Relaxed crystal structures

Bi4SiTe7 (P-3m1), relaxed in r2SCAN+rVV10:
{"group": "P-3m1", "cell": {"a": 4.336, "c": 24.426}, "sites": [["Bi", "2d", "1/3", "2/3", 0.1502], ["Bi", "2d", "1/3", "2/3", 0.4154], ["Si", "1a", 0, 0, 0], ["Te", "1b", 0, 0, 0.5], ["Te", "2c", 0, 0, 0.2217], ["Te", "2d", "1/3", "2/3", 0.6559], ["Te", "2d", "1/3", "2/3", 0.936]]}

Bi4CdS7 (P-3m1), relaxed in r2SCAN+rVV10:
{"group": "P-3m1", "cell": {"a": 3.997, "c": 21.761}, "sites": [["Bi", "2d", "1/3", "2/3", 0.1542], ["Bi", "2d", "1/3", "2/3", 0.414], ["Cd", "1a", 0, 0, 0], ["S", "1b", 0, 0, 0.5], ["S", "2c", 0, 0, 0.2199], ["S", "2d", "1/3", "2/3", 0.6523], ["S", "2d", "1/3", "2/3", 0.9327]]}

RbK2Bi3S6 (P-3m1), relaxed in r2SCAN+rVV10:
{"group": "P-3m1", "cell": {"a": 4.114, "c": 22.354}, "sites": [["Rb", "1a", 0, 0, 0], ["Bi", "1b", 0, 0, 0.5], ["S", "2c", 0, 0, 0.2423], ["S", "2d", "1/3", "2/3", 0.1019], ["Bi", "2d", "1/3", "2/3", 0.8279], ["K", "2d", "1/3", "2/3", 0.3361], ["S", "2d", "1/3", "2/3", 0.5702]]}

RbK2Bi2InS6 (P-3m1), relaxed in r2SCAN+rVV10:
{"group": "P-3m1", "cell": {"a": 4.034, "c": 22.293}, "sites": [["Rb", "1a", 0, 0, 0], ["In", "1b", 0, 0, 0.5], ["S", "2c", 0, 0, 0.2472], ["S", "2d", "1/3", "2/3", 0.1032], ["Bi", "2d", "1/3", "2/3", 0.8248], ["K", "2d", "1/3", "2/3", 0.3423], ["S", "2d", "1/3", "2/3", 0.5616]]}

K3Bi2InS6 (P-3m1), relaxed in r2SCAN+rVV10:
{"group": "P-3m1", "cell": {"a": 4.026, "c": 21.971}, "sites": [["K", "1a", 0, 0, 0], ["In", "1b", 0, 0, 0.5], ["S", "2c", 0, 0, 0.2431], ["S", "2d", "1/3", "2/3", 0.0966], ["Bi", "2d", "1/3", "2/3", 0.8302], ["K", "2d", "1/3", "2/3", 0.3397], ["S", "2d", "1/3", "2/3", 0.5627]]}

RbK2Na6Bi3 (P-3m1), relaxed in r2SCAN+rVV10:
{"group": "P-3m1", "cell": {"a": 5.554, "c": 13.62}, "sites": [["Rb", "1a", 0, 0, 0], ["Bi", "1b", 0, 0, 0.5], ["Na", "2c", 0, 0, 0.2532], ["Na", "2d", "1/3", "2/3", 0.0876], ["Bi", "2d", "1/3", "2/3", 0.8306], ["K", "2d", "1/3", "2/3", 0.3354], ["Na", "2d", "1/3", "2/3", 0.5836]]}

K3Bi2ScS6 (P-3m1), relaxed in r2SCAN+rVV10:
{"group": "P-3m1", "cell": {"a": 3.999, "c": 21.997}, "sites": [["K", "1a", 0, 0, 0], ["Sc", "1b", 0, 0, 0.5], ["S", "2c", 0, 0, 0.2442], ["S", "2d", "1/3", "2/3", 0.0968], ["Bi", "2d", "1/3", "2/3", 0.8295], ["K", "2d", "1/3", "2/3", 0.3411], ["S", "2d", "1/3", "2/3", 0.5607]]}

Bi4MnS7 (P-3m1), relaxed in r2SCAN+rVV10:
{"group": "P-3m1", "cell": {"a": 3.958, "c": 21.79}, "sites": [["Bi", "2d", "1/3", "2/3", 0.1504], ["Bi", "2d", "1/3", "2/3", 0.4134], ["Mn", "1a", 0, 0, 0], ["S", "1b", 0, 0, 0.5], ["S", "2c", 0, 0, 0.217], ["S", "2d", "1/3", "2/3", 0.6537], ["S", "2d", "1/3", "2/3", 0.9386]]}

Rb2KBi2ScS6 (P-3m1), relaxed in r2SCAN+rVV10:
{"group": "P-3m1", "cell": {"a": 4.014, "c": 22.665}, "sites": [["K", "1a", 0, 0, 0], ["Sc", "1b", 0, 0, 0.5], ["S", "2c", 0, 0, 0.2362], ["S", "2d", "1/3", "2/3", 0.0938], ["Bi", "2d", "1/3", "2/3", 0.8349], ["Rb", "2d", "1/3", "2/3", 0.3381], ["S", "2d", "1/3", "2/3", 0.5586]]}

K3Bi2InS6 (C2/m), relaxed in r2SCAN+rVV10:
{"group": "C2/m", "cell": {"a": 7, "b": 12.124, "c": 7.665, "beta": 107.79}, "sites": [["In", "2a", 0, 0, 0], ["Bi", "4g", 0, 0.334, 0], ["K", "2d", 0, 0.5, 0.5], ["K", "4h", 0, 0.1715, 0.5], ["S", "4i", 0.7537, 0, 0.2084], ["S", "8j", 0.227, 0.1581, 0.2069]]}

K3Bi2InS6 (R3m), relaxed in r2SCAN+rVV10:
{"group": "R3m", "cell": {"a": 4.101, "c": 66.921}, "sites": [["K", "3a", 0, 0, 0], ["K", "3a", 0, 0, 0.4433], ["K", "3a", 0, 0, 0.5566], ["Bi", "3a", 0, 0, 0.7225], ["Bi", "3a", 0, 0, 0.2792], ["In", "3a", 0, 0, 0.1617], ["S", "3a", 0, 0, 0.3661], ["S", "3a", 0, 0, 0.0799], ["S", "3a", 0, 0, 0.8099], ["S", "3a", 0, 0, 0.1955], ["S", "3a", 0, 0, 0.9228], ["S", "3a", 0, 0, 0.6366]]}

K3Bi2InS6 (R-3m), relaxed in r2SCAN+rVV10:
{"group": "R-3m", "cell": {"a": 4.01, "c": 66.629}, "sites": [["K", "3a", 0, 0, 0], ["K", "6c", 0, 0, 0.4457], ["Bi", "6c", 0, 0, 0.2772], ["In", "3b", 0, 0, 0.5], ["S", "6c", 0, 0, 0.0804], ["S", "6c", 0, 0, 0.1877], ["S", "6c", 0, 0, 0.3653]]}
